Relaxed structures from a DFT study of an O vacancy holding one H in amorphous InGaZnO4 (cooled at 270 K/ps)

They can include metastable forms and reference structures, such as a clean host or a free molecule. Learned potentials proposed many of the starting structures, and made any amorphous part.

A periodic cell (Ga24HIn24O95Zn24, charge +1), relaxed in HSE06:
168
Lattice="12.9558 0 0 0 12.9558 0 0 0 12.9558" pbc="T T T"
O 4.512 4.328 0.051
Ga 10.455 5.106 0.308
O 11.363 6.715 0.467
Zn 4.56 11.803 0.495
O 10.52 1.482 0.631
Zn 4.488 2.104 0.629
H 8.733 6.969 0.655
Ga 5.27 5.904 0.75
Ga 1.912 10.833 0.751
O 6.151 10.568 0.94
Zn 7.739 3.454 1.005
O 11.902 4.149 0.95
O 2.568 1.535 1.077
O 7.885 12.881 1.131
Zn 12.332 0.093 1.229
In 0.202 5.781 1.323
O 3.795 6.918 1.253
O 9.867 9.726 1.344
O 9.395 4.128 1.448
O 1.758 4.237 1.64
Zn 9.946 7.769 1.551
O 0.501 11.485 1.602
O 4.909 0.359 1.688
O 12.879 8.446 1.71
O 3.372 10.521 1.804
O 6.224 2.613 1.878
Ga 10.932 2.828 1.861
Ga 1.291 2.469 2.042
Zn 9.117 11.457 2.039
In 11.865 10.278 2.112
O 12.584 1.79 2.151
O 6.216 5.338 2.243
Ga 6.601 0.779 2.259
O 10.873 12.164 2.385
O 5.876 8.477 2.671
Ga 6.2 10.242 2.796
Zn 3.972 7.946 2.851
Zn 3.34 0.668 2.973
Ga 5.729 3.83 3.254
O 0.709 6.149 3.284
O 10.414 7.289 3.309
O 7.857 10.812 3.339
O 10.321 2.415 3.549
Zn 2.243 4.964 3.478
Zn 6.417 6.852 3.557
Zn 10.852 0.549 3.734
In 12.431 7.701 3.728
Ga 3.283 10.769 3.656
O 1.862 2.005 3.766
O 4.046 4.065 3.923
O 5.087 11.265 3.878
O 7.223 0.681 3.965
O 12.369 9.736 4.03
O 2.32 12.251 4.046
O 3.124 9.047 4.255
O 4.505 1.482 4.418
O 7.058 3.594 4.519
O 4.624 6.755 4.501
O 7.716 6.668 4.883
Ga 3.139 2.684 5.003
Ga 8.364 11.263 5.017
Ga 7.888 2.004 5.073
Zn 11.006 3.2 5.1
In 9.456 7.734 5.077
O 9.516 12.721 5.128
In 5.472 12.84 5.307
In 1.163 0.423 5.356
O 12.055 0.796 5.382
O 2.078 4.384 5.378
Ga 4.078 8.163 5.591
O 9.253 9.754 5.607
In 8.098 4.862 5.832
Zn 3.895 5.407 5.771
O 11.512 7.734 5.808
Zn 12.27 9.644 5.869
O 9.243 2.938 6.038
O 11.958 4.346 6.245
O 7.078 11.715 6.282
O 2.407 1.689 6.407
Ga 10.845 12.792 6.403
O 5.293 9.222 6.454
O 6.793 1.511 6.565
O 9.663 6.029 6.576
Ga 0.813 4.548 6.688
O 3.129 7.062 6.697
O 4.092 12.221 6.753
Ga 11.507 6.193 6.916
O 11.36 11.127 6.907
O 0.828 9.507 7.047
O 4.313 4.256 7.267
O 0.35 6.26 7.333
O 0.9 12.608 7.517
O 7.066 4.649 7.584
In 9.701 9.904 7.643
In 7.782 0.046 7.729
Ga 6.5 8.519 7.675
O 9.858 0.624 7.814
In 5.833 2.943 7.782
In 1.652 7.863 7.849
O 8.304 8.35 7.757
Zn 10.41 2.569 7.871
In 4.473 10.632 7.938
In 2.971 0.535 8.091
O 1.535 3.854 8.201
Zn 8.871 6.572 8.325
O 5.643 7.069 8.365
In 12.921 10.736 8.434
O 12.16 2.198 8.696
O 4.619 1.626 8.758
O 11.284 9.336 8.812
Ga 0.047 0.612 8.875
In 3.153 4.895 8.877
O 10.786 6.447 8.902
O 3.21 9.243 8.908
O 8.706 11.279 8.91
O 6.07 9.776 8.995
Ga 6.36 5.463 9.145
O 9.639 3.757 9.159
O 2.261 6.766 9.543
O 7.445 0.865 9.603
O 3.922 11.989 9.555
O 11.833 12.304 9.617
O 1.624 1.112 9.777
In 4.308 7.679 9.843
O 6.414 3.593 9.907
O 7.825 6.244 9.89
In 0.686 3.17 9.971
Ga 11.16 7.966 9.968
In 9.83 12.746 9.951
Ga 10.698 4.945 10.059
O 4.728 5.509 10.148
Zn 7.524 10.228 10.061
O 1.013 10.781 10.163
In 5.3 0.549 10.387
In 8.275 2.769 10.405
O 12.463 4.856 10.465
O 12.795 7.625 10.701
O 2.204 4.488 10.833
Ga 0.94 6.068 10.776
In 2.926 10.477 10.752
O 10.033 1.548 11.014
O 9.733 8.216 11.085
Zn 4.9 3.704 11.178
Zn 12.628 11.441 11.362
O 9.666 5.09 11.61
O 4.25 8.822 11.597
O 4.172 1.868 11.656
In 8.306 6.849 11.771
O 7.659 9.818 11.895
O 5.82 12.204 11.852
O 8.998 12.154 11.901
In 1.943 0.952 12.002
Zn 11.798 1.752 12.031
O 0.576 2.586 11.959
O 12.901 0.1 12.307
Zn 9.738 9.807 12.301
O 11.646 10.107 12.266
O 7.772 2.302 12.385
O 2.816 11.93 12.409
O 1.733 9.391 12.549
O 1.401 6.419 12.61
O 6.327 6.974 12.599
In 12.772 8.409 12.613
Ga 9.025 0.941 12.695
Ga 7.304 11.562 12.667
Zn 2.528 4.527 12.771
Zn 5.968 8.901 12.77
Zn 2.906 7.909 12.868

A periodic cell (Ga24HIn24O95Zn24, charge +1), relaxed in r2SCAN:
168
Lattice="12.9558 0 0 0 12.9558 0 0 0 12.9558" pbc="T T T"
O 4.504 4.341 0.056
O 9.422 6.791 0.229
Ga 10.002 5.071 0.305
Zn 4.548 11.817 0.507
O 10.501 1.48 0.626
Zn 4.433 2.143 0.711
Ga 5.222 5.917 0.817
Zn 7.574 3.276 0.914
Ga 1.974 10.818 0.857
O 6.138 10.613 1.012
O 11.589 4.513 1.106
O 7.889 12.846 1.115
O 2.542 1.533 1.158
Zn 12.378 0.129 1.288
O 9.779 9.779 1.324
In 0.233 5.759 1.383
O 3.727 6.88 1.379
O 9.183 3.925 1.472
O 12.109 7.753 1.463
O 1.76 4.251 1.641
O 4.867 0.321 1.739
Zn 9.933 7.864 1.714
O 0.509 11.451 1.669
O 6.11 2.562 1.882
Ga 10.84 2.883 1.85
O 3.433 10.552 1.91
In 11.806 10.255 1.98
O 12.556 1.921 2.101
Zn 9.099 11.518 2.069
Ga 6.571 0.73 2.248
Ga 1.316 2.508 2.156
O 6.233 5.331 2.264
O 10.893 12.175 2.393
O 5.849 8.477 2.689
Zn 3.909 7.994 2.894
Ga 6.205 10.235 2.855
Zn 3.362 0.721 3.063
Ga 5.754 3.816 3.272
O 0.755 6.184 3.349
O 7.894 10.762 3.349
O 10.151 7.155 3.44
Zn 2.337 5.015 3.482
O 10.297 2.412 3.567
Zn 6.379 6.837 3.566
Zn 10.873 0.569 3.732
In 12.19 7.467 3.8
O 12.389 9.521 3.819
Ga 3.332 10.802 3.76
O 7.289 0.629 3.913
O 1.907 2.056 3.866
O 4.053 4.058 3.851
O 5.14 11.265 3.969
O 2.346 12.278 4.106
O 4.564 1.513 4.45
O 3.168 9.078 4.37
O 7.13 3.521 4.478
O 4.583 6.752 4.498
Ga 8.004 1.932 5.03
O 7.527 6.657 5.037
Ga 8.405 11.27 5.005
Zn 11.017 3.215 5.099
O 9.542 12.754 5.123
Ga 3.346 2.777 5.214
In 9.275 7.728 5.245
In 5.57 12.887 5.316
In 1.196 0.532 5.353
O 12.069 0.843 5.394
O 2.138 4.459 5.397
O 9.346 9.797 5.585
Ga 4.154 8.145 5.657
Zn 12.392 9.654 5.703
In 8.045 4.803 5.849
Zn 3.973 5.406 5.785
O 11.427 7.781 5.857
O 9.276 2.905 6.061
O 11.967 4.383 6.201
O 7.11 11.638 6.256
Ga 10.889 12.771 6.396
O 6.905 1.42 6.526
O 2.438 1.711 6.486
O 5.4 9.158 6.521
Ga 0.821 4.608 6.636
O 9.636 5.952 6.574
O 4.433 3.765 6.752
O 11.506 11.113 6.828
O 4.247 12.316 6.833
Ga 11.478 6.204 6.935
O 3.334 7.003 6.853
O 0.945 9.502 6.904
O 0.346 6.304 7.259
O 7 4.698 7.648
In 9.853 9.862 7.602
O 1.001 12.569 7.56
O 8.404 8.268 7.665
O 9.884 0.546 7.831
Zn 10.398 2.498 7.816
In 1.71 7.837 7.798
Ga 6.589 8.573 7.817
In 7.782 12.825 7.784
In 6.126 2.77 7.939
In 4.614 10.659 7.945
In 3.02 0.544 8.122
O 1.456 3.792 8.138
Zn 8.832 6.462 8.335
In 0.146 10.673 8.4
In 3.378 4.026 8.623
O 12.118 2.106 8.734
O 11.478 9.272 8.72
O 6.416 10.119 8.846
Ga 0.105 0.579 8.874
O 4.376 2.056 8.927
O 10.748 6.452 8.885
O 5.849 7.284 8.888
O 3.355 9.287 8.901
O 8.899 11.238 8.936
O 9.641 3.768 8.996
O 7.101 1.044 9.341
Ga 6.413 5.48 9.271
O 3.978 12.13 9.557
O 12.006 12.189 9.649
O 1.999 7.054 9.673
O 1.636 1.106 9.838
O 4.603 5.222 9.755
Ga 11.074 7.999 9.919
In 10.03 12.685 9.917
In 0.673 3.13 9.99
Ga 10.725 4.885 9.984
In 4.068 7.506 10.007
O 6.538 3.646 10.079
O 7.997 6.112 10.05
Zn 7.802 10.086 10.114
O 12.496 4.828 10.262
O 1.052 10.491 10.27
In 5.295 0.659 10.463
In 8.458 2.999 10.58
Ga 0.917 6.01 10.72
In 3.062 10.556 10.72
O 2.211 4.443 10.772
O 9.564 8.655 10.777
O 12.406 7.373 10.946
O 10.008 1.447 11.011
Zn 4.863 3.738 11.182
Zn 12.791 11.415 11.422
O 9.815 4.466 11.54
O 4.279 9.099 11.622
O 4.113 1.883 11.743
H 3.734 6.627 11.673
In 8.085 7.355 11.705
O 9.029 11.984 11.899
O 5.824 12.234 11.891
O 0.509 2.627 12.021
O 7.536 9.663 11.958
In 1.937 0.998 12.081
Zn 11.768 1.759 12.056
O 7.693 2.11 12.336
Zn 9.836 9.98 12.298
O 12.898 0.099 12.35
O 11.779 10.169 12.521
O 2.777 11.912 12.45
O 1.263 6.345 12.6
In 12.909 8.408 12.585
Ga 9.021 0.84 12.689
Zn 2.51 4.556 12.713
O 6.264 7.068 12.714
Zn 3.025 7.736 12.735
Ga 7.271 11.476 12.676
Zn 5.765 8.97 12.891
O 1.779 9.211 12.933

A periodic cell (Ga24HIn24O95Zn24, charge +1), relaxed in HSE06:
168
Lattice="12.9558 0 0 0 12.9558 0 0 0 12.9558" pbc="T T T"
O 4.535 4.37 0.034
Ga 10.007 5.066 0.318
O 9.379 6.763 0.271
Zn 4.554 11.822 0.51
O 10.509 1.479 0.607
Zn 4.446 2.117 0.694
Ga 5.246 5.946 0.789
Ga 1.976 10.822 0.844
Zn 7.576 3.289 0.934
O 6.155 10.616 1.01
O 2.554 1.529 1.124
O 11.599 4.507 1.088
O 7.889 12.866 1.123
Zn 12.392 0.119 1.283
O 3.767 6.916 1.349
O 9.797 9.789 1.343
In 0.241 5.738 1.365
O 12.113 7.714 1.447
O 9.204 3.905 1.471
O 1.764 4.24 1.637
O 4.882 0.329 1.742
Zn 9.935 7.87 1.707
O 0.514 11.435 1.671
Ga 10.87 2.872 1.831
O 6.107 2.577 1.895
O 3.435 10.573 1.895
In 11.803 10.278 1.996
O 12.581 1.916 2.06
Ga 1.336 2.491 2.131
Zn 9.109 11.539 2.081
O 6.23 5.348 2.249
Ga 6.577 0.75 2.263
O 10.905 12.188 2.39
O 5.879 8.491 2.72
Zn 3.952 7.987 2.894
Ga 6.224 10.246 2.851
Zn 3.377 0.718 3.075
Ga 5.733 3.852 3.26
O 0.725 6.157 3.332
O 10.164 7.153 3.431
O 7.905 10.777 3.357
Zn 2.286 4.959 3.495
O 10.357 2.423 3.552
Zn 6.403 6.842 3.57
Ga 3.345 10.799 3.742
Zn 10.877 0.571 3.754
O 1.921 2.044 3.845
In 12.194 7.46 3.769
O 12.373 9.504 3.813
O 7.296 0.669 3.924
O 4.043 4.057 3.87
O 5.148 11.274 3.957
O 2.356 12.266 4.106
O 3.184 9.081 4.354
O 4.566 1.496 4.474
O 7.091 3.585 4.488
O 4.608 6.754 4.502
Ga 7.921 1.999 5.043
O 7.559 6.668 5.037
Ga 8.419 11.238 5.021
Zn 10.965 3.284 5.082
O 9.585 12.68 5.113
Ga 3.359 2.766 5.235
In 9.308 7.712 5.226
In 1.208 0.523 5.33
In 5.566 12.872 5.323
O 12.1 0.768 5.393
O 2.111 4.437 5.404
Ga 4.156 8.145 5.645
O 9.309 9.752 5.638
Zn 12.377 9.624 5.71
Zn 3.949 5.403 5.769
O 11.442 7.745 5.828
In 8.023 4.834 5.884
O 9.24 2.936 6.037
O 11.947 4.39 6.216
O 7.123 11.663 6.248
Ga 10.905 12.732 6.394
O 6.882 1.44 6.534
O 2.426 1.687 6.477
O 5.38 9.153 6.538
Ga 0.805 4.6 6.648
O 9.621 5.98 6.604
O 4.409 3.757 6.747
O 3.304 7.009 6.812
O 4.244 12.311 6.837
Ga 11.474 6.201 6.939
O 0.917 9.474 6.929
O 11.485 11.072 6.85
O 0.337 6.291 7.272
O 6.964 4.675 7.647
In 9.825 9.857 7.648
O 0.996 12.55 7.582
O 9.887 0.542 7.81
Zn 10.408 2.488 7.836
In 1.703 7.816 7.79
O 8.373 8.304 7.767
Ga 6.558 8.58 7.845
In 7.789 12.851 7.761
In 4.572 10.653 7.935
In 6.113 2.754 7.97
In 3.006 0.535 8.116
O 1.456 3.784 8.139
Zn 8.846 6.508 8.374
In 0.128 10.663 8.403
In 3.374 4.008 8.609
O 12.132 2.093 8.745
O 11.449 9.277 8.751
O 6.354 10.132 8.846
Ga 0.111 0.565 8.89
O 4.355 2.049 8.917
O 10.761 6.454 8.904
O 5.812 7.271 8.883
O 3.34 9.287 8.902
O 8.873 11.264 8.943
O 9.662 3.764 9.012
O 7.043 1.008 9.31
Ga 6.397 5.471 9.261
O 2.016 7.03 9.648
O 3.956 12.126 9.55
O 4.601 5.181 9.736
O 11.983 12.191 9.653
O 1.642 1.103 9.836
Ga 11.102 7.988 9.948
In 10.02 12.698 9.909
In 0.681 3.132 9.987
Ga 10.75 4.884 9.985
In 4.056 7.516 10.002
O 6.56 3.631 10.071
O 7.964 6.112 10.051
Zn 7.705 10.193 10.123
O 12.512 4.829 10.272
O 1.048 10.511 10.254
In 5.273 0.632 10.447
In 8.475 3.048 10.606
Ga 0.945 6.004 10.725
In 3.045 10.561 10.708
O 2.21 4.437 10.777
O 12.464 7.388 10.945
O 9.614 8.592 10.854
O 9.991 1.455 10.991
Zn 4.873 3.723 11.169
Zn 12.773 11.398 11.42
O 9.816 4.511 11.537
H 3.753 6.637 11.643
O 4.268 9.123 11.611
O 4.138 1.876 11.729
In 8.112 7.334 11.704
O 7.561 9.704 11.944
O 9.026 12.011 11.904
O 5.832 12.236 11.885
Zn 11.773 1.728 12.043
O 0.507 2.598 11.989
In 1.93 0.99 12.068
O 12.91 0.08 12.347
O 7.719 2.143 12.344
Zn 9.833 9.972 12.31
O 2.776 11.912 12.44
O 11.78 10.157 12.535
O 1.286 6.337 12.607
In 12.905 8.406 12.603
Ga 9.024 0.857 12.681
Zn 2.551 4.59 12.713
O 6.291 7.097 12.697
Zn 3.032 7.767 12.732
Ga 7.278 11.506 12.692
Zn 5.787 8.999 12.838
O 1.764 9.221 12.925
